Relaxed structures from a DFT study of an adlayer of CH3C on Si-terminated C54-TiSi2(111)

They can include metastable forms and reference structures, such as a clean host or a free molecule. Learned potentials proposed many of the starting structures, and made any amorphous part.

A slab (C2H3Si48Ti24), relaxed in rev-vdW-DF2 with the first 30 atoms held:
77
Lattice="11.8869 0 0 -3.2621 11.4608 0 0 0 22.5" pbc="T T F"
Si 0.07 2.651 6
Si 6.014 2.651 6
Si 2.945 6.471 6
Si 8.889 6.471 6
Si -0.123 10.292 6
Si 5.82 10.292 6
Si 3.042 1.896 6.934
Si 8.986 1.896 6.934
Si -0.026 5.716 6.934
Si 5.917 5.716 6.934
Si 2.849 9.536 6.934
Si 8.792 9.536 6.934
Ti 5.072 0.384 7.256
Ti 11.016 0.384 7.256
Ti 2.004 4.204 7.256
Ti 7.947 4.204 7.256
Ti -1.065 8.024 7.256
Ti 4.879 8.024 7.256
Ti -0.968 3.448 8.19
Ti 4.975 3.448 8.19
Ti 1.907 7.269 8.19
Ti 7.85 7.269 8.19
Ti -1.162 11.089 8.19
Ti 4.782 11.089 8.19
Si 1.062 1.936 8.512
Si 7.005 1.936 8.512
Si 3.937 5.757 8.512
Si 9.88 5.757 8.512
Si 0.868 9.577 8.512
Si 6.812 9.577 8.512
Si 4.008 1.203 9.45
Si 9.936 1.213 9.445
Si 6.868 5.037 9.449
Si 0.926 5.017 9.461
Si 3.806 8.844 9.455
Si -2.14 8.854 9.458
Si 2.91 3.437 9.719
Si 8.852 3.458 9.706
Si -0.149 7.266 9.728
Si 5.8 7.275 9.732
Si 2.73 11.087 9.725
Si 8.668 11.101 9.738
Si 5.889 2.706 10.54
Si 2.828 6.519 10.535
Si 8.762 6.53 10.538
Si -0.227 10.335 10.542
Si 5.7 10.339 10.53
Si -0.092 2.692 10.649
Ti 2.018 1.175 11.094
Ti 7.918 1.176 11.076
Ti -1.088 5.018 11.1
Ti 4.866 4.999 11.117
Ti 1.807 8.814 11.126
Ti 7.75 8.826 11.142
Ti 4.944 0.438 11.89
Ti 1.895 4.252 11.895
Ti 7.812 4.255 11.878
Ti -1.199 8.078 11.903
Ti 4.73 8.074 11.898
Ti 10.89 0.462 11.95
Si 3.846 2.731 12.245
Si -2.291 10.389 12.233
Si 9.755 2.76 12.334
Si 0.743 6.542 12.254
Si 6.696 6.559 12.251
Si 3.632 10.386 12.264
Si 6.197 2.563 12.892
Si 3.082 6.41 12.894
Si 9.04 6.4 12.892
Si 0.032 10.231 12.906
Si 5.962 10.218 12.879
Si 0.462 2.588 13.046
C 10.78 1.808 13.621
H 9.309 1.249 15.101
C 10.347 1.622 15.061
H 10.977 0.878 15.573
H 10.39 2.559 15.641

A slab (C2H3Si48Ti24), relaxed in rev-vdW-DF2 with the first 30 atoms held:
77
Lattice="11.8869 0 0 -3.2621 11.4608 0 0 0 22.5" pbc="T T F"
Si 0.07 2.651 6
Si 6.014 2.651 6
Si 2.945 6.471 6
Si 8.889 6.471 6
Si -0.123 10.292 6
Si 5.82 10.292 6
Si 3.042 1.896 6.934
Si 8.986 1.896 6.934
Si -0.026 5.716 6.934
Si 5.917 5.716 6.934
Si 2.849 9.536 6.934
Si 8.792 9.536 6.934
Ti 5.072 0.384 7.256
Ti 11.016 0.384 7.256
Ti 2.004 4.204 7.256
Ti 7.947 4.204 7.256
Ti -1.065 8.024 7.256
Ti 4.879 8.024 7.256
Ti -0.968 3.448 8.19
Ti 4.975 3.448 8.19
Ti 1.907 7.269 8.19
Ti 7.85 7.269 8.19
Ti -1.162 11.089 8.19
Ti 4.782 11.089 8.19
Si 1.062 1.936 8.512
Si 7.005 1.936 8.512
Si 3.937 5.757 8.512
Si 9.88 5.757 8.512
Si 0.868 9.577 8.512
Si 6.812 9.577 8.512
Si 4.015 1.209 9.461
Si 9.943 1.213 9.457
Si 0.925 5.032 9.453
Si 6.874 5.025 9.458
Si 3.812 8.842 9.451
Si -2.138 8.854 9.453
Si 8.86 3.45 9.723
Si -0.155 7.279 9.725
Si 5.789 7.26 9.726
Si 2.73 11.08 9.731
Si 2.931 3.45 9.75
Si 8.689 11.107 9.761
Si 5.896 2.695 10.537
Si 2.825 6.5 10.539
Si 8.755 6.539 10.529
Si 5.682 10.328 10.54
Si -0.046 2.741 10.606
Si -0.231 10.355 10.551
Ti 7.94 1.188 11.135
Ti -1.112 5.039 11.066
Ti 4.87 4.995 11.138
Ti 1.808 8.802 11.092
Ti 7.731 8.833 11.118
Ti 2.014 1.173 11.208
Ti 4.946 0.449 11.896
Ti 10.836 0.425 11.921
Ti 1.844 4.249 11.9
Ti 7.848 4.261 11.897
Ti -1.183 8.111 11.91
Ti 4.732 8.068 11.891
Si 9.871 2.765 12.237
Si 0.732 6.536 12.237
Si 6.708 6.562 12.248
Si -2.29 10.388 12.223
Si 3.813 2.749 12.313
Si 3.607 10.364 12.262
Si 6.158 2.62 12.89
Si 3.069 6.415 12.899
Si 9.053 6.433 12.883
Si 0.163 10.143 12.893
Si 5.943 10.207 12.905
Si 0.365 2.398 12.978
C 0.781 0.541 13.189
C 1.122 0.377 14.69
H 2.211 0.283 14.845
H -2.626 10.943 15.112
H 0.782 1.237 15.294

A slab (C2H3Si48Ti24), relaxed in rev-vdW-DF2 with the first 30 atoms held:
77
Lattice="11.8869 0 0 -3.2621 11.4608 0 0 0 22.5" pbc="T T F"
Si 0.07 2.651 6
Si 6.014 2.651 6
Si 2.945 6.471 6
Si 8.889 6.471 6
Si -0.123 10.292 6
Si 5.82 10.292 6
Si 3.042 1.896 6.934
Si 8.986 1.896 6.934
Si -0.026 5.716 6.934
Si 5.917 5.716 6.934
Si 2.849 9.536 6.934
Si 8.792 9.536 6.934
Ti 5.072 0.384 7.256
Ti 11.016 0.384 7.256
Ti 2.004 4.204 7.256
Ti 7.947 4.204 7.256
Ti -1.065 8.024 7.256
Ti 4.879 8.024 7.256
Ti -0.968 3.448 8.19
Ti 4.975 3.448 8.19
Ti 1.907 7.269 8.19
Ti 7.85 7.269 8.19
Ti -1.162 11.089 8.19
Ti 4.782 11.089 8.19
Si 1.062 1.936 8.512
Si 7.005 1.936 8.512
Si 3.937 5.757 8.512
Si 9.88 5.757 8.512
Si 0.868 9.577 8.512
Si 6.812 9.577 8.512
Si 4.015 1.209 9.46
Si 9.943 1.213 9.456
Si 0.924 5.032 9.453
Si 6.874 5.025 9.458
Si 3.812 8.842 9.451
Si -2.138 8.854 9.453
Si 8.86 3.45 9.723
Si -0.155 7.279 9.725
Si 5.789 7.26 9.726
Si 2.73 11.08 9.73
Si 2.931 3.45 9.75
Si 8.689 11.107 9.761
Si 5.896 2.694 10.537
Si 2.825 6.5 10.539
Si 8.754 6.539 10.529
Si 5.682 10.327 10.54
Si -0.046 2.74 10.604
Si -0.23 10.355 10.552
Ti 7.94 1.187 11.135
Ti -1.111 5.039 11.066
Ti 4.87 4.995 11.137
Ti 1.808 8.801 11.092
Ti 7.731 8.833 11.118
Ti 2.014 1.173 11.208
Ti 4.945 0.449 11.895
Ti 10.836 0.425 11.921
Ti 1.843 4.248 11.9
Ti 7.847 4.261 11.897
Ti -1.183 8.11 11.91
Ti 4.732 8.068 11.891
Si 9.87 2.764 12.236
Si 0.731 6.536 12.237
Si 6.708 6.562 12.248
Si -2.289 10.387 12.223
Si 3.813 2.749 12.312
Si 3.606 10.363 12.262
Si 6.158 2.619 12.891
Si 3.068 6.415 12.899
Si 9.054 6.432 12.883
Si 0.167 10.139 12.894
Si 5.942 10.206 12.905
Si 0.363 2.398 12.976
C 0.782 0.542 13.187
C 1.124 0.384 14.687
H 2.206 0.23 14.838
H -2.673 10.987 15.127
H 0.841 1.272 15.28

A slab (C2H3Si48Ti24), relaxed in rev-vdW-DF2 with the first 30 atoms held:
77
Lattice="11.8869 0 0 -3.2621 11.4608 0 0 0 22.5" pbc="T T F"
Si 0.07 2.651 6
Si 6.014 2.651 6
Si 2.945 6.471 6
Si 8.889 6.471 6
Si -0.123 10.292 6
Si 5.82 10.292 6
Si 3.042 1.896 6.934
Si 8.986 1.896 6.934
Si -0.026 5.716 6.934
Si 5.917 5.716 6.934
Si 2.849 9.536 6.934
Si 8.792 9.536 6.934
Ti 5.072 0.384 7.256
Ti 11.016 0.384 7.256
Ti 2.004 4.204 7.256
Ti 7.947 4.204 7.256
Ti -1.065 8.024 7.256
Ti 4.879 8.024 7.256
Ti -0.968 3.448 8.19
Ti 4.975 3.448 8.19
Ti 1.907 7.269 8.19
Ti 7.85 7.269 8.19
Ti -1.162 11.089 8.19
Ti 4.782 11.089 8.19
Si 1.062 1.936 8.512
Si 7.005 1.936 8.512
Si 3.937 5.757 8.512
Si 9.88 5.757 8.512
Si 0.868 9.577 8.512
Si 6.812 9.577 8.512
Si 3.993 1.232 9.451
Si 9.936 1.218 9.454
Si 0.925 5.033 9.453
Si 6.867 5.03 9.454
Si -2.149 8.844 9.45
Si 3.812 8.855 9.469
Si 2.915 3.47 9.737
Si 8.868 3.473 9.729
Si -0.154 7.276 9.731
Si 5.808 7.266 9.734
Si 2.707 11.076 9.727
Si 8.666 11.108 9.717
Si -0.056 2.708 10.538
Si 5.903 2.719 10.528
Si 2.818 6.517 10.538
Si 8.763 6.518 10.548
Si 5.757 10.369 10.514
Si -0.255 10.358 10.551
Ti 1.991 1.202 11.133
Ti 7.926 1.185 11.135
Ti -1.072 5.014 11.129
Ti 4.864 5.011 11.141
Ti 7.729 8.814 11.128
Ti 1.795 8.827 11.188
Ti 4.939 0.488 11.903
Ti 10.87 0.457 11.887
Ti 1.849 4.28 11.899
Ti 7.808 4.271 11.893
Ti -1.234 8.078 11.895
Ti 4.776 8.09 11.881
Si -2.321 10.406 12.182
Si 3.62 10.394 12.173
Si 3.785 2.758 12.285
Si 9.749 2.757 12.261
Si 0.734 6.573 12.275
Si 6.693 6.555 12.275
Si 0.195 2.618 12.895
Si 6.12 2.646 12.89
Si 9.029 6.41 12.914
Si 3.068 6.472 12.89
Si 0.089 10.075 12.864
Si 5.939 10.253 12.892
C 1.965 10.186 13.16
C 2.243 9.781 14.618
H 3.12 9.116 14.689
H 1.396 9.227 15.06
H 2.431 10.668 15.245

A slab (C2H3Si48Ti24), relaxed in rev-vdW-DF2 with the first 30 atoms held:
77
Lattice="11.8869 0 0 -3.2621 11.4608 0 0 0 22.5" pbc="T T F"
Si 0.07 2.651 6
Si 6.014 2.651 6
Si 2.945 6.471 6
Si 8.889 6.471 6
Si -0.123 10.292 6
Si 5.82 10.292 6
Si 3.042 1.896 6.934
Si 8.986 1.896 6.934
Si -0.026 5.716 6.934
Si 5.917 5.716 6.934
Si 2.849 9.536 6.934
Si 8.792 9.536 6.934
Ti 5.072 0.384 7.256
Ti 11.016 0.384 7.256
Ti 2.004 4.204 7.256
Ti 7.947 4.204 7.256
Ti -1.065 8.024 7.256
Ti 4.879 8.024 7.256
Ti -0.968 3.448 8.19
Ti 4.975 3.448 8.19
Ti 1.907 7.269 8.19
Ti 7.85 7.269 8.19
Ti -1.162 11.089 8.19
Ti 4.782 11.089 8.19
Si 1.062 1.936 8.512
Si 7.005 1.936 8.512
Si 3.937 5.757 8.512
Si 9.88 5.757 8.512
Si 0.868 9.577 8.512
Si 6.812 9.577 8.512
Si 3.993 1.21 9.454
Si 9.937 1.213 9.453
Si 0.937 5.035 9.47
Si 6.863 5.024 9.45
Si -2.144 8.873 9.451
Si 3.799 8.859 9.454
Si 2.934 3.446 9.734
Si 8.858 3.456 9.731
Si -0.168 7.256 9.726
Si 5.792 7.288 9.717
Si 2.731 11.113 9.729
Si 8.665 11.111 9.737
Si -0.056 2.697 10.538
Si 5.888 2.698 10.548
Si 2.882 6.549 10.514
Si 5.694 10.349 10.538
Si -0.234 10.36 10.528
Si 8.757 6.538 10.552
Ti 1.989 1.192 11.141
Ti 7.94 1.194 11.129
Ti 4.854 4.994 11.128
Ti 1.789 8.826 11.135
Ti 7.741 8.843 11.133
Ti -1.08 5.006 11.188
Ti 4.933 0.451 11.893
Ti 10.861 0.46 11.899
Ti 1.901 4.27 11.881
Ti 7.778 4.258 11.895
Ti -1.198 8.129 11.902
Ti 4.733 8.098 11.887
Si 0.746 6.574 12.172
Si 6.692 6.586 12.182
Si 3.818 2.735 12.275
Si 9.746 2.753 12.276
Si -2.352 10.399 12.285
Si 3.612 10.397 12.261
Si 6.154 2.59 12.914
Si 0.194 2.652 12.891
Si 9.102 6.254 12.865
Si 3.065 6.433 12.892
Si -0.016 10.286 12.89
Si 5.945 10.259 12.895
C -0.909 6.367 13.16
C -0.628 5.968 14.619
H 0.241 5.293 14.689
H -1.48 5.428 15.07
H -0.425 6.856 15.238

A slab (C8H12Si48Ti24), relaxed in rev-vdW-DF2 with the first 30 atoms held:
92
Lattice="11.8869 0 0 -3.2621 11.4608 0 0 0 22.5" pbc="T T F"
Si 0.07 2.651 6
Si 6.014 2.651 6
Si 2.945 6.471 6
Si 8.889 6.471 6
Si -0.123 10.292 6
Si 5.82 10.292 6
Si 3.042 1.896 6.934
Si 8.986 1.896 6.934
Si -0.026 5.716 6.934
Si 5.917 5.716 6.934
Si 2.849 9.536 6.934
Si 8.792 9.536 6.934
Ti 5.072 0.384 7.256
Ti 11.016 0.384 7.256
Ti 2.004 4.204 7.256
Ti 7.947 4.204 7.256
Ti -1.065 8.024 7.256
Ti 4.879 8.024 7.256
Ti -0.968 3.448 8.19
Ti 4.975 3.448 8.19
Ti 1.907 7.269 8.19
Ti 7.85 7.269 8.19
Ti -1.162 11.089 8.19
Ti 4.782 11.089 8.19
Si 1.062 1.936 8.512
Si 7.005 1.936 8.512
Si 3.937 5.757 8.512
Si 9.88 5.757 8.512
Si 0.868 9.577 8.512
Si 6.812 9.577 8.512
Si 9.959 1.204 9.446
Si 6.879 5.023 9.448
Si -2.125 8.834 9.445
Si 3.822 8.838 9.447
Si 4.027 1.202 9.457
Si 0.94 5.011 9.452
Si 2.931 3.428 9.735
Si -0.146 7.245 9.729
Si 5.814 7.27 9.745
Si 2.75 11.081 9.747
Si 8.889 3.451 9.759
Si 8.703 11.083 9.768
Si 2.785 6.488 10.528
Si -0.258 10.304 10.548
Si -0.025 2.707 10.627
Si 5.861 2.737 10.604
Si 8.771 6.555 10.622
Si 5.684 10.382 10.609
Ti 7.918 1.223 11.104
Ti -1.087 4.989 11.079
Ti 4.831 5.045 11.069
Ti 1.805 8.8 11.094
Ti 7.727 8.838 11.076
Ti 2.038 1.124 11.206
Ti 4.936 0.396 11.905
Ti 10.861 0.411 11.919
Ti 1.902 4.214 11.895
Ti 7.788 4.227 11.915
Ti -1.179 8.058 11.901
Ti 4.738 8.058 11.907
Si 9.849 2.715 12.208
Si 6.806 6.546 12.209
Si -2.303 10.317 12.241
Si 3.737 10.373 12.21
Si 3.95 2.743 12.274
Si 0.739 6.485 12.259
Si 3.087 6.409 12.886
Si 0.168 10.078 12.888
Si 0.477 2.33 12.983
Si 6.348 2.361 12.963
Si 9.342 6.144 12.966
Si 6.241 9.975 12.96
C 0.843 0.485 13.192
C 6.785 0.515 13.165
C 9.691 4.309 13.174
C 6.626 8.145 13.167
C 1.158 0.318 14.696
C 7.134 0.364 14.665
C 10.004 4.114 14.679
C 6.966 7.976 14.669
H 8.222 0.228 14.805
H -0.795 4.023 14.846
H 8.052 7.84 14.812
H -1.06 11.454 14.854
H 9.522 3.205 15.075
H 6.453 7.098 15.095
H 3.359 10.953 15.103
H -2.772 11.033 15.159
H 6.834 1.243 15.264
H 1.03 1.258 15.263
H 9.647 4.958 15.296
H 6.66 8.848 15.275

A slab (C8H12Si48Ti24), relaxed in rev-vdW-DF2 with the first 30 atoms held:
92
Lattice="11.8869 0 0 -3.2621 11.4608 0 0 0 22.5" pbc="T T F"
Si 0.07 2.651 6
Si 6.014 2.651 6
Si 2.945 6.471 6
Si 8.889 6.471 6
Si -0.123 10.292 6
Si 5.82 10.292 6
Si 3.042 1.896 6.934
Si 8.986 1.896 6.934
Si -0.026 5.716 6.934
Si 5.917 5.716 6.934
Si 2.849 9.536 6.934
Si 8.792 9.536 6.934
Ti 5.072 0.384 7.256
Ti 11.016 0.384 7.256
Ti 2.004 4.204 7.256
Ti 7.947 4.204 7.256
Ti -1.065 8.024 7.256
Ti 4.879 8.024 7.256
Ti -0.968 3.448 8.19
Ti 4.975 3.448 8.19
Ti 1.907 7.269 8.19
Ti 7.85 7.269 8.19
Ti -1.162 11.089 8.19
Ti 4.782 11.089 8.19
Si 1.062 1.936 8.512
Si 7.005 1.936 8.512
Si 3.937 5.757 8.512
Si 9.88 5.757 8.512
Si 0.868 9.577 8.512
Si 6.812 9.577 8.512
Si 4.004 1.203 9.448
Si 0.947 5.018 9.447
Si 6.887 5.013 9.445
Si 3.822 8.845 9.446
Si 9.952 1.191 9.452
Si -2.11 8.842 9.457
Si 2.939 3.45 9.745
Si 8.866 3.425 9.729
Si -0.125 7.261 9.747
Si 8.68 11.068 9.735
Si 5.827 7.263 9.766
Si 2.752 11.092 9.759
Si -0.09 2.668 10.529
Si 8.754 6.484 10.549
Si 5.896 2.734 10.622
Si 2.809 6.561 10.609
Si 5.725 10.348 10.629
Si -0.276 10.377 10.604
Ti 1.955 1.224 11.069
Ti 7.925 1.168 11.078
Ti -1.07 4.98 11.094
Ti 4.852 5.017 11.076
Ti 1.781 8.863 11.105
Ti 7.787 8.765 11.201
Ti 4.913 0.406 11.915
Ti 10.913 0.394 11.895
Ti 1.863 4.237 11.907
Ti 7.833 4.237 11.901
Ti -1.202 8.035 11.905
Ti 4.724 8.051 11.919
Si 3.93 2.725 12.209
Si 6.712 6.497 12.236
Si 0.861 6.552 12.21
Si 3.713 10.356 12.209
Si 9.751 2.665 12.259
Si -2.188 10.382 12.274
Si 0.212 2.588 12.886
Si 9.179 6.258 12.89
Si 6.467 2.323 12.966
Si 3.366 6.154 12.96
Si 0.211 10.002 12.963
Si 6.232 9.968 12.985
C 6.816 0.488 13.174
C 3.75 4.324 13.167
C 6.588 8.123 13.194
C 0.648 8.155 13.164
C 7.129 0.294 14.68
C 4.087 4.155 14.669
C 6.905 7.943 14.697
C 0.999 8.006 14.664
H 8.217 0.209 14.848
H 5.172 4.005 14.814
H 2.086 7.87 14.803
H 7.977 7.728 14.856
H 3.563 3.285 15.097
H 0.486 7.133 15.103
H 6.319 7.115 15.13
H 3.389 10.842 15.074
H 6.766 1.135 15.297
H 3.793 5.033 15.273
H 6.667 8.845 15.289
H 0.699 8.884 15.263

A slab (C8H12Si48Ti24), relaxed in rev-vdW-DF2 with the first 30 atoms held:
92
Lattice="11.8869 0 0 -3.2621 11.4608 0 0 0 22.5" pbc="T T F"
Si 0.07 2.651 6
Si 6.014 2.651 6
Si 2.945 6.471 6
Si 8.889 6.471 6
Si -0.123 10.292 6
Si 5.82 10.292 6
Si 3.042 1.896 6.934
Si 8.986 1.896 6.934
Si -0.026 5.716 6.934
Si 5.917 5.716 6.934
Si 2.849 9.536 6.934
Si 8.792 9.536 6.934
Ti 5.072 0.384 7.256
Ti 11.016 0.384 7.256
Ti 2.004 4.204 7.256
Ti 7.947 4.204 7.256
Ti -1.065 8.024 7.256
Ti 4.879 8.024 7.256
Ti -0.968 3.448 8.19
Ti 4.975 3.448 8.19
Ti 1.907 7.269 8.19
Ti 7.85 7.269 8.19
Ti -1.162 11.089 8.19
Ti 4.782 11.089 8.19
Si 1.062 1.936 8.512
Si 7.005 1.936 8.512
Si 3.937 5.757 8.512
Si 9.88 5.757 8.512
Si 0.868 9.577 8.512
Si 6.812 9.577 8.512
Si 4.007 1.203 9.447
Si 9.956 1.195 9.447
Si 0.943 5.017 9.445
Si 6.892 5.026 9.44
Si -2.134 8.84 9.443
Si 3.809 8.832 9.453
Si 2.918 3.44 9.724
Si -0.154 7.252 9.711
Si 5.811 7.267 9.737
Si 2.743 11.085 9.741
Si 8.684 11.075 9.735
Si 8.896 3.446 9.757
Si -0.042 2.677 10.542
Si -0.279 10.299 10.532
Si 5.879 2.733 10.592
Si 2.745 6.514 10.646
Si 8.786 6.527 10.633
Si 5.706 10.385 10.623
Ti 4.852 5.039 11.034
Ti 2.018 1.149 11.122
Ti 7.914 1.204 11.091
Ti -1.061 4.942 11.126
Ti 1.778 8.848 11.084
Ti 7.73 8.811 11.065
Ti 4.928 0.391 11.91
Ti 10.9 0.425 11.902
Ti 7.784 4.224 11.904
Ti -1.185 8.029 11.877
Ti 4.769 8.058 11.905
Ti 1.929 4.241 11.961
Si 3.964 2.731 12.218
Si 9.781 2.689 12.222
Si 6.818 6.53 12.199
Si 3.745 10.363 12.22
Si -2.342 10.302 12.271
Si 0.78 6.558 12.356
Si 0.355 2.446 12.87
Si 0.013 10.192 12.885
Si 6.36 2.359 12.957
Si 9.352 6.123 12.99
Si 3.419 6.295 13.009
Si 6.291 9.972 12.962
C 6.782 0.512 13.166
C 9.64 4.287 13.217
C 6.656 8.135 13.155
C 1.817 5.599 13.622
C 7.137 0.362 14.666
C 9.854 4.032 14.727
C 6.971 7.94 14.659
H 8.227 0.245 14.803
H 8.059 7.851 14.825
H 10.822 3.536 14.926
H 9.058 3.38 15.125
C 1.475 5.469 15.092
H 6.491 7.029 15.053
H 3.38 10.939 15.103
H 0.423 5.176 15.22
H 6.821 1.232 15.269
H 9.838 4.962 15.323
H 6.612 8.781 15.278
H 2.091 4.693 15.576
H 1.626 6.413 15.644

A slab (C8H12Si48Ti24), relaxed in rev-vdW-DF2 with the first 30 atoms held:
92
Lattice="11.8869 0 0 -3.2621 11.4608 0 0 0 22.5" pbc="T T F"
Si 0.07 2.651 6
Si 6.014 2.651 6
Si 2.945 6.471 6
Si 8.889 6.471 6
Si -0.123 10.292 6
Si 5.82 10.292 6
Si 3.042 1.896 6.934
Si 8.986 1.896 6.934
Si -0.026 5.716 6.934
Si 5.917 5.716 6.934
Si 2.849 9.536 6.934
Si 8.792 9.536 6.934
Ti 5.072 0.384 7.256
Ti 11.016 0.384 7.256
Ti 2.004 4.204 7.256
Ti 7.947 4.204 7.256
Ti -1.065 8.024 7.256
Ti 4.879 8.024 7.256
Ti -0.968 3.448 8.19
Ti 4.975 3.448 8.19
Ti 1.907 7.269 8.19
Ti 7.85 7.269 8.19
Ti -1.162 11.089 8.19
Ti 4.782 11.089 8.19
Si 1.062 1.936 8.512
Si 7.005 1.936 8.512
Si 3.937 5.757 8.512
Si 9.88 5.757 8.512
Si 0.868 9.577 8.512
Si 6.812 9.577 8.512
Si 4.012 1.195 9.446
Si 9.95 1.204 9.447
Si 0.948 5.026 9.44
Si 6.887 5.017 9.445
Si 3.809 8.84 9.443
Si -2.134 8.833 9.453
Si 8.861 3.441 9.725
Si -0.133 7.267 9.737
Si 5.79 7.252 9.711
Si 2.74 11.075 9.736
Si 8.687 11.086 9.741
Si 2.952 3.446 9.757
Si 5.901 2.678 10.542
Si 5.665 10.301 10.532
Si -0.064 2.734 10.593
Si 2.843 6.528 10.634
Si 8.689 6.515 10.645
Si -0.237 10.386 10.623
Ti -1.092 5.04 11.035
Ti 1.971 1.205 11.091
Ti 7.961 1.15 11.123
Ti 4.883 4.943 11.124
Ti 1.786 8.812 11.065
Ti 7.722 8.85 11.084
Ti 4.956 0.425 11.902
Ti 10.872 0.392 11.91
Ti 1.841 4.225 11.904
Ti 4.758 8.031 11.877
Ti -1.175 8.059 11.905
Ti 7.871 4.242 11.962
Si 3.839 2.691 12.22
Si 9.908 2.732 12.219
Si 0.874 6.53 12.198
Si -2.198 10.365 12.22
Si 3.601 10.303 12.271
Si 6.723 6.56 12.353
Si 6.297 2.447 12.871
Si 5.956 10.195 12.885
Si 0.417 2.361 12.957
Si 3.411 6.124 12.991
Si 9.361 6.297 13.008
Si 0.348 9.972 12.963
C 0.839 0.513 13.167
C 3.695 4.288 13.218
C 0.711 8.135 13.155
C 7.759 5.601 13.621
C 1.194 0.363 14.667
C 3.911 4.027 14.727
C 1.026 7.936 14.659
H 2.283 0.244 14.805
H 2.114 7.855 14.827
H 4.894 3.564 14.926
H 0.551 7.019 15.049
H 3.137 3.344 15.115
C 7.414 5.482 15.092
H -2.566 10.941 15.103
H 6.358 5.203 15.22
H 0.878 1.234 15.27
H 3.859 4.951 15.331
H 0.658 8.772 15.28
H 8.02 4.702 15.581
H 7.574 6.427 15.64

A slab (C12H18Si48Ti24), relaxed in rev-vdW-DF2 with the first 30 atoms held:
102
Lattice="11.8869 0 0 -3.2621 11.4608 0 0 0 22.5" pbc="T T F"
Si 0.07 2.651 6
Si 6.014 2.651 6
Si 2.945 6.471 6
Si 8.889 6.471 6
Si -0.123 10.292 6
Si 5.82 10.292 6
Si 3.042 1.896 6.934
Si 8.986 1.896 6.934
Si -0.026 5.716 6.934
Si 5.917 5.716 6.934
Si 2.849 9.536 6.934
Si 8.792 9.536 6.934
Ti 5.072 0.384 7.256
Ti 11.016 0.384 7.256
Ti 2.004 4.204 7.256
Ti 7.947 4.204 7.256
Ti -1.065 8.024 7.256
Ti 4.879 8.024 7.256
Ti -0.968 3.448 8.19
Ti 4.975 3.448 8.19
Ti 1.907 7.269 8.19
Ti 7.85 7.269 8.19
Ti -1.162 11.089 8.19
Ti 4.782 11.089 8.19
Si 1.062 1.936 8.512
Si 7.005 1.936 8.512
Si 3.937 5.757 8.512
Si 9.88 5.757 8.512
Si 0.868 9.577 8.512
Si 6.812 9.577 8.512
Si 4.022 1.19 9.445
Si 9.965 1.19 9.445
Si 0.953 5.01 9.445
Si 6.897 5.01 9.445
Si -2.115 8.83 9.445
Si 3.828 8.83 9.445
Si 2.95 3.429 9.757
Si 8.894 3.429 9.757
Si -0.118 7.249 9.757
Si 5.825 7.249 9.757
Si 2.757 11.07 9.757
Si 8.7 11.07 9.757
Si -0.068 2.709 10.618
Si 5.876 2.709 10.618
Si 2.807 6.529 10.618
Si 8.751 6.529 10.618
Si -0.261 10.349 10.617
Si 5.682 10.349 10.617
Ti 1.986 1.182 11.083
Ti 7.929 1.182 11.083
Ti -1.083 5.002 11.083
Ti 4.861 5.002 11.083
Ti 1.792 8.822 11.084
Ti 7.736 8.822 11.083
Ti 4.935 0.384 11.912
Ti 10.878 0.384 11.912
Ti 1.866 4.204 11.912
Ti 7.809 4.204 11.912
Ti -1.203 8.024 11.911
Ti 4.741 8.024 11.911
Si 3.921 2.693 12.218
Si 9.864 2.692 12.218
Si 0.852 6.512 12.219
Si 6.795 6.512 12.219
Si -2.217 10.333 12.218
Si 3.727 10.333 12.218
Si 0.509 2.304 12.968
Si 6.452 2.304 12.968
Si 3.384 6.124 12.968
Si 9.328 6.124 12.968
Si 0.314 9.944 12.967
Si 6.258 9.944 12.967
C 0.876 0.47 13.179
C 6.819 0.471 13.179
C 3.751 4.291 13.179
C 9.694 4.291 13.179
C 0.683 8.111 13.179
C 6.626 8.111 13.179
C 1.207 0.297 14.681
C 7.151 0.297 14.681
C 4.082 4.117 14.682
C 10.025 4.118 14.682
C 1.014 7.941 14.681
C 6.957 7.94 14.681
H 2.291 0.138 14.829
H 8.234 0.135 14.828
H -0.779 3.953 14.829
H 5.165 3.957 14.829
H 2.092 7.751 14.827
H 8.036 7.755 14.827
H 3.548 3.25 15.107
H 9.487 3.254 15.108
H 0.456 7.093 15.115
H 6.403 7.089 15.113
H -2.587 10.889 15.106
H 3.354 10.893 15.108
H 0.918 1.175 15.286
H 6.866 1.178 15.285
H 3.793 4.996 15.286
H 9.742 4.999 15.285
H 0.754 8.833 15.28
H 6.692 8.83 15.281
